Relaxed structures from a DFT study of these cases:
- an inhibitor layer of 1,2,4-triazole (bound by triazole → C2H2N3* + ½ H2) on bare Cu(111)
- a full inhibitor layer of 1,2,4-triazole (bound by triazole → C2H2N3* + ½ H2) on bare Cu(111)

They can include metastable forms and reference structures, such as a clean host or a free molecule. Learned potentials proposed many of the starting structures, and made any amorphous part.

A slab (C14Cu108H14N21), relaxed in r2SCAN+rVV10 with the first 54 atoms held:
157
Lattice="13.0813 0 0 -6.5407 11.3288 0 0 0 22.5" pbc="T T F"
Cu 2.907 0 6
Cu 7.267 0 6
Cu 11.628 0 6
Cu 0.727 1.259 6
Cu 5.087 1.259 6
Cu 9.448 1.259 6
Cu -1.454 2.518 6
Cu 2.907 2.518 6
Cu 7.267 2.518 6
Cu 0.727 3.776 6
Cu 5.087 3.776 6
Cu 9.448 3.776 6
Cu -1.454 5.035 6
Cu 2.907 5.035 6
Cu 7.267 5.035 6
Cu -3.634 6.294 6
Cu 0.727 6.294 6
Cu 5.087 6.294 6
Cu -1.454 7.553 6
Cu 2.907 7.553 6
Cu 7.267 7.553 6
Cu -3.634 8.811 6
Cu 0.727 8.811 6
Cu 5.087 8.811 6
Cu -5.814 10.07 6
Cu -1.453 10.07 6
Cu 2.907 10.07 6
Cu 1.454 0 8.056
Cu 5.814 0 8.056
Cu 10.174 0 8.056
Cu -0.727 1.259 8.056
Cu 3.634 1.259 8.056
Cu 7.994 1.259 8.056
Cu 1.454 2.518 8.056
Cu 5.814 2.518 8.056
Cu 10.174 2.518 8.056
Cu -0.727 3.776 8.056
Cu 3.634 3.776 8.056
Cu 7.994 3.776 8.056
Cu -2.907 5.035 8.056
Cu 1.454 5.035 8.056
Cu 5.814 5.035 8.056
Cu -0.727 6.294 8.056
Cu 3.634 6.294 8.056
Cu 7.994 6.294 8.056
Cu -2.907 7.553 8.056
Cu 1.454 7.553 8.056
Cu 5.814 7.553 8.056
Cu -5.087 8.811 8.056
Cu -0.727 8.811 8.056
Cu 3.634 8.811 8.056
Cu -2.907 10.07 8.056
Cu 1.454 10.07 8.056
Cu 5.814 10.07 8.056
Cu 8.726 0.002 10.077
Cu 2.171 1.253 10.099
Cu 6.532 1.257 10.081
Cu -0.037 2.498 10.082
Cu 4.34 2.525 10.12
Cu 2.177 3.739 10.093
Cu 6.519 3.742 10.138
Cu -0.02 5.039 10.133
Cu 4.367 5.015 10.079
Cu 8.737 5.012 10.103
Cu -2.182 6.285 10.07
Cu 2.166 6.264 10.08
Cu 6.551 6.287 10.082
Cu 0.022 7.535 10.118
Cu 4.348 7.554 10.08
Cu -2.203 8.82 10.112
Cu 2.151 8.801 10.086
Cu 6.518 8.765 10.124
Cu -4.37 10.035 10.074
Cu -0.017 10.037 10.143
Cu 4.381 10.053 10.143
Cu -2.184 11.303 10.085
Cu 6.514 11.305 10.074
Cu 10.888 1.244 10.169
Cu 8.711 2.501 10.158
Cu 10.889 3.759 10.157
Cu 8.716 7.538 10.168
Cu 5.066 6.279 12.048
Cu -1.426 7.595 12.028
Cu 7.258 10.032 12.047
Cu 7.264 0.004 12.063
Cu 0.709 1.204 12.068
Cu 5.044 1.246 12.054
Cu 0.73 3.742 12.067
Cu 2.908 5.003 12.068
Cu 7.262 5.031 12.065
Cu -3.58 6.306 12.141
Cu 2.897 7.516 12.055
Cu 2.886 10.035 12.065
Cu -3.678 11.296 12.064
Cu 9.477 1.175 12.197
Cu 2.832 2.422 12.21
Cu 7.154 2.517 12.203
Cu -1.438 2.578 12.194
Cu 9.362 3.703 12.191
Cu 5.074 3.838 12.228
Cu -1.415 5.096 12.172
Cu 0.771 6.211 12.211
Cu 7.298 7.484 12.209
Cu -3.672 8.8 12.212
Cu 5.012 8.767 12.234
Cu 0.74 8.853 12.236
Cu -1.421 10.122 12.216
Cu 5.104 11.23 12.217
N -2.561 5.475 13.832
N 12.077 0.581 14.018
N 8.754 1.239 14.031
N 7.543 1.894 14.03
N -1.101 1.954 14.026
N 9.706 4.37 14.026
N 3.375 2.71 14.07
N 4.342 3.694 14.057
N 1.017 6.83 14.055
N 6.678 7.59 14.073
N 0.861 8.199 14.094
N 5.436 8.188 14.078
N -3.292 9.369 14.059
N -2.068 10.003 14.067
C -2.372 6.004 15.059
C 12.507 0.245 15.241
C -0.729 2.335 15.25
H -1.77 6.888 15.221
C 8.883 0.725 15.256
C 7.037 1.721 15.254
C 2.957 2.627 15.336
C 4.417 4.139 15.317
C 9.477 4.325 15.332
C 1.339 6.465 15.3
C 6.827 7.06 15.29
C 4.934 7.965 15.297
C -3.764 9.492 15.304
C -1.903 10.449 15.314
C 1.093 8.547 15.362
H 6.13 10.547 15.533
H 9.753 0.16 15.557
H 6.086 2.135 15.555
H -0.713 3.371 15.557
H 5.084 4.932 15.623
H 1.539 5.439 15.577
H 7.721 6.531 15.59
H 3.954 8.304 15.6
H -4.715 9.083 15.605
H -1.019 10.983 15.631
H 2.201 1.926 15.659
H 1.038 9.57 15.706
H 8.871 3.562 15.796
N 7.84 1.002 16.049
N -0.399 1.303 16.037
N -3 5.322 16.009
N 3.581 3.496 16.141
N 5.772 7.279 16.084
N 1.39 7.501 16.143
N -2.931 10.149 16.114
